Relaxed structures from a DFT study of SiH2(NHtBu)2 adsorbed on bare C54-TiSi2(001)

They can include metastable forms and reference structures, such as a clean host or a free molecule. Learned potentials proposed many of the starting structures, and made any amorphous part.

A slab (8 C, 22 H, 2 N, 65 Si and 32 Ti atoms), relaxed in rev-vdW-DF2 with the first 48 atoms held:
129
Lattice="12.6175 0 0 -1.7729 12.5619 0 0 0 30.168" pbc="T T F"
Si 4.99 0.255 5.028
Ti 2.255 0.785 5.028
Si 12.138 1.314 5.028
Si 9.5 1.826 5.028
Ti 6.765 2.355 5.028
Si 4.03 2.885 5.028
Si 1.392 3.396 5.028
Ti 11.275 3.926 5.028
Si 8.541 4.455 5.028
Si 5.902 4.967 5.028
Ti 3.168 5.496 5.028
Si 0.432 6.026 5.028
Si 10.412 6.536 5.028
Ti 7.678 7.066 5.028
Si 4.942 7.595 5.028
Si 2.305 8.107 5.028
Ti -0.43 8.636 5.028
Si 9.453 9.166 5.028
Si 6.814 9.677 5.028
Ti 4.08 10.207 5.028
Si 1.344 10.736 5.028
Si -1.293 11.247 5.028
Ti 8.59 11.777 5.028
Si 5.855 12.306 5.028
Ti 0 0 7.167
Si 9.883 0.53 7.167
Si 7.244 1.041 7.167
Ti 4.51 1.571 7.167
Si 1.775 2.1 7.167
Si 11.755 2.611 7.167
Ti 9.02 3.141 7.167
Si 6.285 3.67 7.167
Si 3.647 4.181 7.167
Ti 0.912 4.71 7.167
Si 10.795 5.24 7.167
Si 8.157 5.751 7.167
Ti 5.422 6.281 7.167
Si 2.688 6.811 7.167
Si 0.049 7.322 7.167
Ti 9.932 7.852 7.167
Si 7.197 8.381 7.167
Si 4.559 8.892 7.167
Ti 1.825 9.421 7.167
Si -0.91 9.951 7.167
Si 9.069 10.462 7.167
Ti 6.334 10.992 7.167
Si 3.6 11.521 7.167
Si 0.961 12.032 7.167
Si 0.91 1.051 9.321
Si 8.111 2.081 9.322
Si 5.468 2.574 9.312
Ti 2.703 3.138 9.295
Si -0.034 3.723 9.34
Si 9.915 4.225 9.306
Si 4.498 5.213 9.299
Si 1.842 5.713 9.348
Ti 11.72 6.285 9.288
Si 8.977 6.866 9.317
Si 6.33 7.351 9.33
Ti 3.621 7.824 9.344
Si 0.875 8.351 9.325
Si 10.864 8.853 9.339
Ti 8.131 9.422 9.306
Si 5.387 9.953 9.305
Si 2.763 10.512 9.338
Si 9.957 11.49 9.315
Si 7.312 11.992 9.339
Si 3.566 0.567 9.358
Ti 10.824 1.595 9.381
Ti 7.208 4.731 9.379
Ti 0.035 10.985 9.354
Ti 4.563 12.535 9.425
Si 2.887 9.17 11.33
Si 11.41 0.084 11.443
Ti 8.827 0.844 11.438
Si 5.58 1.351 11.441
Ti 0.388 2.39 11.437
Si 7.743 3.25 11.445
Ti 5.021 3.905 11.43
Ti 9.39 5.578 11.431
Si 4.13 6.346 11.413
Si 10.314 3.166 11.472
Si 2.278 4.368 11.509
Si -0.511 5.054 11.512
Si 6.679 6.199 11.48
Ti 1.361 6.986 11.49
Si 11.291 7.506 11.498
Si 8.505 8.155 11.513
Ti 5.697 8.688 11.47
Si 0.436 9.51 11.49
Ti 10.435 10.166 11.461
Ti 2.122 11.732 11.509
Si -0.476 12.436 11.461
Si 3.059 1.987 11.569
Si 7.811 10.545 11.597
Si 5.544 11.359 11.667
H 2.893 11.325 13.222
H 5.085 8.833 13.31
Si 3.911 10.007 13.325
H 7.868 1.348 13.441
H 2.458 6.951 13.498
N 5.262 11.216 13.705
H 6.097 10.619 13.822
H 9.18 0.17 13.958
H 5.477 0.954 14.099
H 0.952 7.715 14.199
C 8.263 0.709 14.266
C 1.899 7.199 14.431
H 4.65 7.132 14.577
N 3.009 9.423 14.701
C 5.402 12.295 14.748
H 2.14 9.96 14.777
H 1.666 6.242 14.922
C 5.868 0.476 15.01
H 8.547 1.413 15.063
C 2.815 8.089 15.303
H 3.325 12.358 15.401
C 4.156 7.382 15.526
H 6.049 1.263 15.758
H 6.829 11.084 15.882
C 5.867 11.6 16.037
H 3.994 6.447 16.082
H 4.835 8.022 16.11
H 5.119 10.859 16.356
H 1.16 8.825 16.524
C 2.124 8.309 16.658
H 6.001 12.336 16.843
H 1.929 7.349 17.159
H 2.759 8.925 17.311

A slab (8 C, 22 H, 2 N, 65 Si and 32 Ti atoms), relaxed in vdW-DF2 with the first 48 atoms held:
129
Lattice="12.8861 0 0 -1.8106 12.8293 0 0 0 30.81" pbc="T T F"
Si 5.096 0.261 5.135
Ti 2.303 0.802 5.135
Si 12.396 1.342 5.135
Si 9.702 1.865 5.135
Ti 6.909 2.405 5.135
Si 4.116 2.946 5.135
Si 1.421 3.468 5.135
Ti 11.515 4.009 5.135
Si 8.722 4.55 5.135
Si 6.028 5.072 5.135
Ti 3.235 5.613 5.135
Si 0.442 6.154 5.135
Si 10.634 6.676 5.135
Ti 7.841 7.217 5.135
Si 5.048 7.757 5.135
Si 2.354 8.28 5.135
Ti -0.44 8.82 5.135
Si 9.654 9.361 5.135
Si 6.959 9.883 5.135
Ti 4.166 10.424 5.135
Si 1.373 10.964 5.135
Si -1.321 11.486 5.135
Ti 8.773 12.027 5.135
Si 5.979 12.568 5.135
Ti 0 0 7.319
Si 10.093 0.541 7.319
Si 7.399 1.063 7.319
Ti 4.606 1.604 7.319
Si 1.813 2.144 7.319
Si 12.005 2.666 7.319
Ti 9.212 3.207 7.319
Si 6.419 3.749 7.319
Si 3.725 4.27 7.319
Ti 0.931 4.811 7.319
Si 11.025 5.352 7.319
Si 8.331 5.873 7.319
Ti 5.538 6.415 7.319
Si 2.745 6.956 7.319
Si 0.05 7.478 7.319
Ti 10.144 8.019 7.319
Si 7.35 8.559 7.319
Si 4.656 9.081 7.319
Ti 1.864 9.622 7.319
Si -0.929 10.163 7.319
Si 9.262 10.685 7.319
Ti 6.469 11.226 7.319
Si 3.677 11.766 7.319
Si 0.982 12.288 7.319
Si 8.363 2.068 9.45
Si 1.873 5.807 9.449
Si 7.47 12.225 9.448
Si 3.568 0.488 9.478
Si 5.548 2.64 9.453
Si 10.198 4.319 9.539
Si 4.601 5.375 9.472
Ti -0.9 6.407 9.509
Si 9.171 7.006 9.47
Ti 3.67 8.01 9.522
Si 0.869 8.54 9.468
Si 5.47 10.162 9.487
Si 2.873 10.749 9.547
Ti 0.001 11.217 9.508
Si 10.117 11.82 9.531
Si 1.001 1.072 9.557
Ti 11.042 1.683 9.553
Ti 2.828 3.147 9.584
Si -0.063 3.807 9.553
Ti 7.371 4.746 9.616
Si 6.49 7.44 9.554
Si 11.03 9.065 9.557
Ti 8.292 9.595 9.584
Ti 4.691 12.821 9.645
Si 4.729 1.38 11.5
Ti 1.473 7.159 11.539
Ti 9.176 0.758 11.572
Si 7.2 2.521 11.571
Ti 5.035 4.016 11.587
Si 4.228 6.505 11.62
Si 2.823 9.41 11.558
Ti 10.682 10.551 11.615
Si 11.81 0.281 11.724
Ti 0.522 2.48 11.674
Si 9.704 3.323 11.735
Si 2.338 4.733 11.665
Ti 9.742 5.902 11.655
Si 6.723 6.203 11.709
Ti 5.755 8.859 11.677
Si 0.283 9.525 11.685
Ti 1.957 11.854 11.736
Si -0.405 4.978 11.801
Si -0.509 12.748 11.752
Si 11.855 7.279 12.117
Si 5.939 11.496 12.101
Si 8.284 8.038 12.153
Si 8.078 10.38 12.179
Si 2.956 2.68 12.631
H 4.995 8.996 13.514
H 2.897 11.515 13.477
Si 3.878 10.2 13.626
H 8.517 0.945 14.127
H 5.952 1.033 14.119
H 2.457 7.004 14.08
N 5.312 11.321 14.121
H 6.047 10.66 14.39
H 1.024 7.644 14.921
C 8.514 0.351 15.05
H 4.795 7.397 15.017
N 2.963 9.585 14.986
H 7.559 12.5 15.034
C 5.997 0.567 15.104
C 2.037 7.258 15.061
H 2.059 10.047 15.052
C 5.367 12.415 15.209
H 5.043 0.077 15.297
H 1.973 6.329 15.636
H 6.13 1.36 15.845
C 2.938 8.307 15.767
H 8.646 1.05 15.879
C 4.36 7.733 15.959
H 5.026 8.48 16.4
H 4.316 6.875 16.634
C 5.347 11.708 16.587
H 6.19 11.016 16.685
H 4.422 11.148 16.719
H 1.335 9.077 17.047
C 2.331 8.636 17.155
H 5.427 12.449 17.387
H 2.963 9.345 17.693
H 2.234 7.729 17.758

A slab (8 C, 22 H, 2 N, 65 Si and 32 Ti atoms), relaxed in optB88-vdW with the first 48 atoms held:
129
Lattice="12.6778 0 0 -1.7814 12.6219 0 0 0 30.312" pbc="T T F"
Si 5.014 0.257 5.052
Ti 2.265 0.789 5.052
Si 12.195 1.321 5.052
Si 9.545 1.835 5.052
Ti 6.797 2.366 5.052
Si 4.05 2.899 5.052
Si 1.398 3.412 5.052
Ti 11.329 3.945 5.052
Si 8.581 4.476 5.052
Si 5.93 4.99 5.052
Ti 3.183 5.522 5.052
Si 0.434 6.054 5.052
Si 10.462 6.568 5.052
Ti 7.714 7.1 5.052
Si 4.966 7.632 5.052
Si 2.316 8.146 5.052
Ti -0.433 8.677 5.052
Si 9.498 9.21 5.052
Si 6.847 9.723 5.052
Ti 4.099 10.256 5.052
Si 1.351 10.787 5.052
Si -1.299 11.3 5.052
Ti 8.631 11.833 5.052
Si 5.883 12.365 5.052
Ti 0 0 7.201
Si 9.93 0.532 7.201
Si 7.279 1.046 7.201
Ti 4.532 1.578 7.201
Si 1.783 2.11 7.201
Si 11.811 2.623 7.201
Ti 9.063 3.156 7.201
Si 6.315 3.688 7.201
Si 3.665 4.201 7.201
Ti 0.916 4.733 7.201
Si 10.847 5.265 7.201
Si 8.196 5.779 7.201
Ti 5.448 6.311 7.201
Si 2.701 6.843 7.201
Si 0.049 7.357 7.201
Ti 9.98 7.889 7.201
Si 7.231 8.421 7.201
Si 4.581 8.934 7.201
Ti 1.834 9.466 7.201
Si -0.914 9.999 7.201
Si 9.113 10.512 7.201
Ti 6.364 11.045 7.201
Si 3.617 11.576 7.201
Si 0.966 12.089 7.201
Si 3.517 0.493 9.34
Si 5.536 2.618 9.346
Si 4.52 5.266 9.35
Si 1.835 5.747 9.339
Ti 11.773 6.315 9.313
Si 0.862 8.398 9.339
Ti 8.172 9.471 9.323
Si 5.407 10.043 9.329
Si 10.007 11.53 9.349
Si 0.939 1.042 9.411
Ti 10.88 1.607 9.433
Si 8.136 2.089 9.397
Si -0.019 3.739 9.385
Si 9.961 4.256 9.351
Ti 7.24 4.762 9.432
Si 9.018 6.91 9.353
Si 6.351 7.408 9.367
Ti 3.635 7.865 9.375
Si 10.909 8.883 9.387
Si 2.782 10.558 9.366
Ti 0.023 11.02 9.378
Si 7.331 12.049 9.372
Ti 6.349 -0.001 9.487
Ti 2.755 3.106 9.459
Si 4.771 1.402 11.313
Si 2.873 9.205 11.356
Si 11.531 0.033 11.501
Ti 8.977 0.846 11.477
Ti 0.316 2.389 11.486
Si 7.68 3.188 11.531
Si 10.247 3.23 11.545
Ti 5.033 3.977 11.485
Si 2.275 4.662 11.521
Si -0.539 5.062 11.548
Ti 9.42 5.645 11.457
Si 6.757 6.315 11.524
Si 4.218 6.435 11.475
Ti 1.347 7.044 11.472
Ti 5.693 8.794 11.486
Si 0.374 9.521 11.501
Ti 10.427 10.172 11.495
Si 11.377 7.496 11.566
Si 8.451 8.281 11.604
Si 7.77 10.651 11.569
Ti 2.049 11.656 11.562
Si -0.462 12.498 11.582
Si 5.528 11.532 11.776
Si 2.809 2.49 12.216
H 5.079 8.932 13.329
H 2.871 11.364 13.275
Si 3.898 10.078 13.368
H 8.074 1.289 13.579
H 2.374 7.014 13.588
N 5.25 11.298 13.774
H 5.616 1.067 13.93
H 6.074 10.7 13.931
H 9.231 0.06 14.264
H 0.937 7.755 14.401
C 8.326 0.656 14.456
H 4.649 7.17 14.548
C 1.898 7.249 14.562
N 3.015 9.468 14.74
H 2.141 9.988 14.832
C 5.343 12.387 14.821
C 5.854 0.607 14.896
H 1.71 6.288 15.058
H 4.992 0.009 15.215
H 8.55 1.359 15.268
C 2.866 8.14 15.373
C 4.221 7.437 15.52
H 6.002 1.413 15.627
H 4.935 8.084 16.045
H 4.096 6.514 16.1
H 6.532 11.11 16.139
C 5.599 11.692 16.167
H 4.771 11.012 16.403
H 1.297 8.895 16.69
C 2.262 8.375 16.768
H 5.686 12.435 16.969
H 2.092 7.423 17.285
H 2.936 8.99 17.375

The free adsorbate (8 C, 22 H, 2 N and 1 Si atoms), relaxed in optB88-vdW:
33
pbc="F F F"
Si -0.829 -1.029 -1.087
H -0.425 -2.409 -1.46
H -2.024 -0.589 -1.861
C -1.758 -1.755 2.811
C -0.711 -1.269 1.799
C 0.316 -2.38 1.552
C 0.006 -0.025 2.355
N -1.402 -0.952 0.535
H -1.292 -1.992 3.775
H -2.515 -0.979 2.986
H -2.266 -2.65 2.434
H 1.087 -2.055 0.841
H 0.817 -2.641 2.491
H -0.168 -3.278 1.153
H 0.492 -0.242 3.316
H -0.709 0.793 2.512
H 0.772 0.317 1.649
H -2.249 -0.41 0.684
C 0.669 1.629 -3.197
C 0.769 1.322 -1.692
C -0.321 2.098 -0.942
C 2.15 1.743 -1.169
N 0.598 -0.126 -1.46
H 1.44 1.079 -3.752
H -0.31 1.325 -3.584
H 0.805 2.7 -3.397
H -1.321 1.83 -1.306
H -0.279 1.898 0.133
H -0.186 3.174 -1.101
H 2.943 1.177 -1.676
H 2.228 1.549 -0.093
H 2.332 2.811 -1.347
H 1.342 -0.665 -1.899

A slab (8 C, 22 H, 2 N, 65 Si and 32 Ti atoms), relaxed in rev-vdW-DF2 with the first 48 atoms held:
129
Lattice="12.6175 0 0 -1.7729 12.5619 0 0 0 30.168" pbc="T T F"
Si 4.99 0.255 5.028
Ti 2.255 0.785 5.028
Si 12.138 1.314 5.028
Si 9.5 1.826 5.028
Ti 6.765 2.355 5.028
Si 4.03 2.885 5.028
Si 1.392 3.396 5.028
Ti 11.275 3.926 5.028
Si 8.541 4.455 5.028
Si 5.902 4.967 5.028
Ti 3.168 5.496 5.028
Si 0.432 6.026 5.028
Si 10.412 6.536 5.028
Ti 7.678 7.066 5.028
Si 4.942 7.595 5.028
Si 2.305 8.107 5.028
Ti -0.43 8.636 5.028
Si 9.453 9.166 5.028
Si 6.814 9.677 5.028
Ti 4.08 10.207 5.028
Si 1.344 10.736 5.028
Si -1.293 11.247 5.028
Ti 8.59 11.777 5.028
Si 5.855 12.306 5.028
Ti 0 0 7.167
Si 9.883 0.53 7.167
Si 7.244 1.041 7.167
Ti 4.51 1.571 7.167
Si 1.775 2.1 7.167
Si 11.755 2.611 7.167
Ti 9.02 3.141 7.167
Si 6.285 3.67 7.167
Si 3.647 4.181 7.167
Ti 0.912 4.71 7.167
Si 10.795 5.24 7.167
Si 8.157 5.751 7.167
Ti 5.422 6.281 7.167
Si 2.688 6.811 7.167
Si 0.049 7.322 7.167
Ti 9.932 7.852 7.167
Si 7.197 8.381 7.167
Si 4.559 8.892 7.167
Ti 1.825 9.421 7.167
Si -0.91 9.951 7.167
Si 9.069 10.462 7.167
Ti 6.334 10.992 7.167
Si 3.6 11.521 7.167
Si 0.961 12.032 7.167
Ti 6.315 -0.001 9.294
Si 3.566 0.578 9.341
Si 0.907 1.095 9.342
Si 8.114 2.057 9.301
Si 5.46 2.553 9.321
Ti 2.725 3.141 9.3
Si 9.932 4.185 9.3
Si 4.502 5.239 9.304
Ti -0.885 6.279 9.322
Si 8.985 6.872 9.322
Si 6.344 7.357 9.312
Si 0.929 8.339 9.345
Si 10.869 8.848 9.323
Ti 8.129 9.43 9.289
Si 5.391 9.992 9.325
Si 2.73 10.476 9.303
Si 9.941 11.508 9.308
Si 7.28 11.989 9.327
Ti 10.809 1.567 9.367
Si 0.004 3.674 9.389
Ti 7.215 4.718 9.387
Si 1.849 5.737 9.381
Ti 3.639 7.833 9.442
Ti 0.025 10.997 9.376
Si 11.334 0.076 11.447
Ti 8.634 0.733 11.43
Si 10.246 3.033 11.444
Ti 5.108 3.92 11.394
Ti 9.265 5.492 11.396
Ti 5.847 8.721 11.431
Si 3.096 9.357 11.418
Ti 10.454 10.18 11.424
Ti 2.204 11.8 11.436
Si -0.493 12.482 11.441
Si 5.852 1.201 11.523
Si 3.288 1.933 11.509
Si 7.723 3.163 11.451
Si 2.445 4.43 11.466
Si 11.882 5.005 11.473
Si 6.621 6.219 11.455
Si 11.094 7.545 11.46
Si 8.535 8.206 11.518
Si 0.526 9.518 11.451
Si 7.731 10.64 11.513
Si 4.976 11.352 11.512
Ti 0.498 2.452 11.618
Ti 1.258 6.987 11.588
Si 4.158 6.403 11.676
H 4.009 6.84 13.14
Si 0.204 4.941 13.585
H 1.767 3.164 13.842
N 0.739 3.217 13.876
H 2.314 6.051 13.861
N 1.327 6.346 13.871
H 11.19 1.509 14.01
H 2.204 8.922 14.015
H 0.899 0.517 14.092
H -0.309 8.59 14.088
H 11.756 5.115 14.627
C 11.4 2.079 14.929
H 10.801 3.002 14.905
C 1.075 1.071 15.026
C 1.163 7.303 15.048
H 11.588 7.258 15.029
H 3.266 7.907 15.026
C -0.205 7.984 14.999
C 2.265 8.361 14.96
H 2.157 1.267 15.109
C 0.276 2.377 15.057
H 11.066 1.476 15.786
H 2.157 9.076 15.789
H 0.778 0.428 15.868
H -0.308 8.651 15.869
C 0.551 3.086 16.387
H 2.262 5.968 16.383
C 1.324 6.545 16.37
H 1.601 3.41 16.454
H -0.099 3.959 16.515
H 0.485 5.86 16.541
H 0.354 2.398 17.224
H 1.353 7.257 17.208

A slab (8 C, 22 H, 2 N, 65 Si and 32 Ti atoms), relaxed in vdW-DF2 with the first 48 atoms held:
129
Lattice="12.8861 0 0 -1.8106 12.8293 0 0 0 30.81" pbc="T T F"
Si 5.096 0.261 5.135
Ti 2.303 0.802 5.135
Si 12.396 1.342 5.135
Si 9.702 1.865 5.135
Ti 6.909 2.405 5.135
Si 4.116 2.946 5.135
Si 1.421 3.468 5.135
Ti 11.515 4.009 5.135
Si 8.722 4.55 5.135
Si 6.028 5.072 5.135
Ti 3.235 5.613 5.135
Si 0.442 6.154 5.135
Si 10.634 6.676 5.135
Ti 7.841 7.217 5.135
Si 5.048 7.757 5.135
Si 2.354 8.28 5.135
Ti -0.44 8.82 5.135
Si 9.654 9.361 5.135
Si 6.959 9.883 5.135
Ti 4.166 10.424 5.135
Si 1.373 10.964 5.135
Si -1.321 11.486 5.135
Ti 8.773 12.027 5.135
Si 5.979 12.568 5.135
Ti 0 0 7.319
Si 10.093 0.541 7.319
Si 7.399 1.063 7.319
Ti 4.606 1.604 7.319
Si 1.813 2.144 7.319
Si 12.005 2.666 7.319
Ti 9.212 3.207 7.319
Si 6.419 3.749 7.319
Si 3.725 4.27 7.319
Ti 0.931 4.811 7.319
Si 11.025 5.352 7.319
Si 8.331 5.873 7.319
Ti 5.538 6.415 7.319
Si 2.745 6.956 7.319
Si 0.05 7.478 7.319
Ti 10.144 8.019 7.319
Si 7.35 8.559 7.319
Si 4.656 9.081 7.319
Ti 1.864 9.622 7.319
Si -0.929 10.163 7.319
Si 9.262 10.685 7.319
Ti 6.469 11.226 7.319
Si 3.677 11.766 7.319
Si 0.982 12.288 7.319
Si 4.589 5.361 9.424
Si 3.646 0.566 9.467
Ti 11.032 1.599 9.501
Si 8.213 2.202 9.495
Si 5.574 2.602 9.491
Ti 2.775 3.202 9.506
Si 0.031 3.736 9.547
Si 10.143 4.234 9.47
Si 1.86 5.899 9.518
Ti -0.894 6.415 9.54
Si 9.164 7.029 9.506
Si 6.539 7.434 9.485
Si 11.087 9.056 9.457
Si 5.657 10.129 9.49
Si 2.72 10.68 9.48
Si 10.236 11.762 9.473
Si 7.274 12.321 9.495
Si 0.873 1.075 9.589
Ti 7.361 4.821 9.554
Ti 3.743 7.963 9.621
Si 1.017 8.551 9.577
Ti 8.324 9.649 9.624
Ti 0.028 11.233 9.578
Ti 4.618 12.812 9.618
Si 4.143 10.268 11.416
Si 8.799 12.171 11.383
Ti 5.004 3.998 11.511
Ti 9.595 5.6 11.527
Ti 8.601 0.877 11.618
Si 3.125 1.646 11.615
Si 10.597 3.034 11.612
Si 2.396 4.689 11.586
Si 11.615 8.002 11.582
Ti 6.184 8.776 11.608
Ti 10.709 10.411 11.606
Ti 2.23 12.049 11.613
Si 8.092 3.421 11.722
Si 12.152 5.013 11.711
Si 6.428 6.208 11.676
Si 0.818 9.734 11.705
Si -0.78 12.752 11.725
Si 5.592 1.487 11.803
Ti 0.6 2.594 11.822
Ti 1.238 7.095 11.759
Si 9.165 8.132 11.868
Si 4.024 6.563 12.059
Si 8.197 10.131 12.599
Si 4.762 12.331 12.583
H 3.997 6.769 13.563
Si 0.003 5.029 13.923
H 11.722 1.308 14.17
N 0.719 3.352 14.193
H 1.737 3.421 14.226
H 2.111 6.114 14.227
N 1.141 6.434 14.194
H 2.097 8.995 14.307
H -0.47 8.732 14.397
H 1.297 0.683 14.459
H 11.806 5.148 14.937
H 11.039 2.704 15.024
C 11.765 1.889 15.094
H 11.676 7.426 15.338
C -0.379 8.135 15.305
C 2.127 8.47 15.264
C 1.311 1.248 15.391
C 0.303 2.419 15.356
C 0.99 7.429 15.373
H 3.107 7.998 15.366
H 2.33 1.614 15.562
H 11.457 1.236 15.916
H 2.022 9.211 16.061
H 1.059 0.566 16.207
H -0.481 8.806 16.162
C 0.355 3.15 16.718
C 1.13 6.683 16.721
H -0.396 3.936 16.784
H 2.057 6.102 16.75
H 1.341 3.589 16.889
H 0.29 6.011 16.896
H 0.161 2.437 17.524
H 1.159 7.403 17.542

A slab (8 C, 22 H, 2 N, 65 Si and 32 Ti atoms), relaxed in optB88-vdW with the first 48 atoms held:
129
Lattice="12.6778 0 0 -1.7814 12.6219 0 0 0 30.312" pbc="T T F"
Si 5.014 0.257 5.052
Ti 2.265 0.789 5.052
Si 12.195 1.321 5.052
Si 9.545 1.835 5.052
Ti 6.797 2.366 5.052
Si 4.05 2.899 5.052
Si 1.398 3.412 5.052
Ti 11.329 3.945 5.052
Si 8.581 4.476 5.052
Si 5.93 4.99 5.052
Ti 3.183 5.522 5.052
Si 0.434 6.054 5.052
Si 10.462 6.568 5.052
Ti 7.714 7.1 5.052
Si 4.966 7.632 5.052
Si 2.316 8.146 5.052
Ti -0.433 8.677 5.052
Si 9.498 9.21 5.052
Si 6.847 9.723 5.052
Ti 4.099 10.256 5.052
Si 1.351 10.787 5.052
Si -1.299 11.3 5.052
Ti 8.631 11.833 5.052
Si 5.883 12.365 5.052
Ti 0 0 7.201
Si 9.93 0.532 7.201
Si 7.279 1.046 7.201
Ti 4.532 1.578 7.201
Si 1.783 2.11 7.201
Si 11.811 2.623 7.201
Ti 9.063 3.156 7.201
Si 6.315 3.688 7.201
Si 3.665 4.201 7.201
Ti 0.916 4.733 7.201
Si 10.847 5.265 7.201
Si 8.196 5.779 7.201
Ti 5.448 6.311 7.201
Si 2.701 6.843 7.201
Si 0.049 7.357 7.201
Ti 9.98 7.889 7.201
Si 7.231 8.421 7.201
Si 4.581 8.934 7.201
Ti 1.834 9.466 7.201
Si -0.914 9.999 7.201
Si 9.113 10.512 7.201
Ti 6.364 11.045 7.201
Si 3.617 11.576 7.201
Si 0.966 12.089 7.201
Ti 6.323 0.008 9.334
Si 8.132 2.12 9.327
Si 5.467 2.56 9.341
Ti 2.736 3.151 9.326
Si 10.01 4.165 9.321
Si 4.542 5.24 9.341
Ti -0.862 6.288 9.344
Si 9.04 6.885 9.325
Si 2.74 10.511 9.329
Si 10.095 11.523 9.328
Si 7.181 12.138 9.32
Si 3.551 0.589 9.362
Si 0.903 1.102 9.416
Ti 10.872 1.56 9.389
Si 0.033 3.66 9.417
Ti 7.252 4.755 9.399
Si 1.88 5.758 9.414
Si 6.391 7.381 9.365
Si 0.951 8.37 9.383
Si 10.933 8.855 9.365
Si 5.439 10.066 9.411
Ti 0.027 11.04 9.445
Ti 3.679 7.851 9.497
Ti 8.165 9.505 9.463
Si 8.722 12.039 11.213
Ti 5.157 3.872 11.428
Ti 9.419 5.478 11.384
Ti 2.098 11.819 11.42
Ti 8.416 0.819 11.463
Si 3.258 1.86 11.526
Si 10.35 2.993 11.456
Si 7.851 3.318 11.462
Si 2.506 4.453 11.489
Si -0.677 4.968 11.477
Si 6.66 6.21 11.512
Si 11.288 7.572 11.493
Si 8.761 7.949 11.544
Ti 5.85 8.733 11.464
Si 0.612 9.521 11.498
Si 3.173 9.457 11.464
Ti 10.512 10.158 11.493
Si -0.851 12.52 11.504
Si 5.679 1.114 11.59
Ti 1.278 6.995 11.626
Ti 0.635 2.537 11.695
Si 4.861 11.454 11.675
Si 4.199 6.352 11.765
Si 7.949 10.013 12.28
H 4.048 6.728 13.238
Si 0.226 4.937 13.609
H 11.516 1.308 13.796
N 0.802 3.238 13.943
H 2.327 6.042 13.903
N 1.342 6.337 13.908
H 1.826 3.214 13.977
H 2.22 8.911 14.091
H 1.238 0.588 14.195
H -0.291 8.585 14.168
H 10.856 2.747 14.614
H 11.796 5.105 14.596
C 11.535 1.892 14.727
C 2.286 8.338 15.023
C 1.215 1.134 15.146
C 0.279 2.346 15.065
H -1.013 7.245 15.086
C 1.181 7.28 15.102
H 3.283 7.881 15.077
C -0.187 7.965 15.066
H 2.24 1.446 15.393
H 11.146 1.253 15.531
H 0.871 0.446 15.928
H -0.286 8.616 15.944
H 2.185 9.039 15.862
C 0.293 3.065 16.419
H -0.428 3.889 16.445
H 2.286 5.929 16.41
C 1.343 6.492 16.407
H 1.292 3.459 16.644
H 0.516 5.792 16.555
H 0.021 2.359 17.213
H 1.357 7.18 17.262

A slab (64 Si and 32 Ti atoms), relaxed in vdW-DF2 with the first 48 atoms held:
96
Lattice="12.8861 0 0 -1.8106 12.8293 0 0 0 30.81" pbc="T T F"
Si 5.096 0.261 5.135
Ti 2.303 0.802 5.135
Si 12.396 1.342 5.135
Si 9.702 1.865 5.135
Ti 6.909 2.405 5.135
Si 4.116 2.946 5.135
Si 1.421 3.468 5.135
Ti 11.515 4.009 5.135
Si 8.722 4.55 5.135
Si 6.028 5.072 5.135
Ti 3.235 5.613 5.135
Si 0.442 6.154 5.135
Si 10.634 6.676 5.135
Ti 7.841 7.217 5.135
Si 5.048 7.757 5.135
Si 2.354 8.28 5.135
Ti -0.44 8.82 5.135
Si 9.654 9.361 5.135
Si 6.959 9.883 5.135
Ti 4.166 10.424 5.135
Si 1.373 10.964 5.135
Si -1.321 11.486 5.135
Ti 8.773 12.027 5.135
Si 5.979 12.568 5.135
Ti 0 0 7.319
Si 10.093 0.541 7.319
Si 7.399 1.063 7.319
Ti 4.606 1.604 7.319
Si 1.813 2.144 7.319
Si 12.005 2.666 7.319
Ti 9.212 3.207 7.319
Si 6.419 3.749 7.319
Si 3.725 4.27 7.319
Ti 0.931 4.811 7.319
Si 11.025 5.352 7.319
Si 8.331 5.873 7.319
Ti 5.538 6.415 7.319
Si 2.745 6.956 7.319
Si 0.05 7.478 7.319
Ti 10.144 8.019 7.319
Si 7.35 8.559 7.319
Si 4.656 9.081 7.319
Ti 1.864 9.622 7.319
Si -0.929 10.163 7.319
Si 9.262 10.685 7.319
Ti 6.469 11.226 7.319
Si 3.677 11.766 7.319
Si 0.982 12.288 7.319
Si 3.642 0.513 9.446
Si 7.427 12.244 9.401
Si 1.017 1.006 9.548
Si 8.36 2.04 9.466
Si 5.541 2.676 9.455
Si 4.599 5.396 9.479
Si 1.873 5.822 9.49
Si 6.512 7.418 9.485
Si 0.995 8.557 9.499
Si 10.943 9.139 9.477
Ti 8.273 9.624 9.53
Si 5.502 10.2 9.484
Si 2.78 10.673 9.544
Ti 0.023 11.203 9.496
Si 10.094 11.865 9.496
Ti 6.468 0.02 9.581
Ti 11.028 1.667 9.553
Ti 2.824 3.161 9.595
Si -0.041 3.785 9.581
Si 10.238 4.282 9.558
Ti 7.412 4.717 9.639
Ti -0.903 6.434 9.628
Si 9.191 7.032 9.55
Ti 3.69 8.028 9.556
Si -0.485 9.003 11.391
Ti 9.065 0.539 11.583
Si 4.742 1.478 11.57
Si 7.174 2.441 11.59
Ti 5.076 4.052 11.597
Ti 1.493 7.221 11.628
Ti 5.796 8.737 11.551
Ti 10.293 10.544 11.592
Ti 2.034 11.988 11.598
Ti 0.668 2.359 11.663
Si 9.658 3.134 11.692
Si 2.411 4.778 11.694
Ti 9.689 5.744 11.671
Si 6.853 6.301 11.666
Si 4.296 6.521 11.662
Si 5.158 11.29 11.656
Si -0.608 12.51 11.706
Si 11.771 0.375 11.758
Si 3.064 9.604 11.77
Si -0.184 4.83 11.861
Si 8.55 8.254 11.92
Si 7.655 10.44 12.142
Si 11.868 6.889 12.531
Si 3.036 2.749 12.731
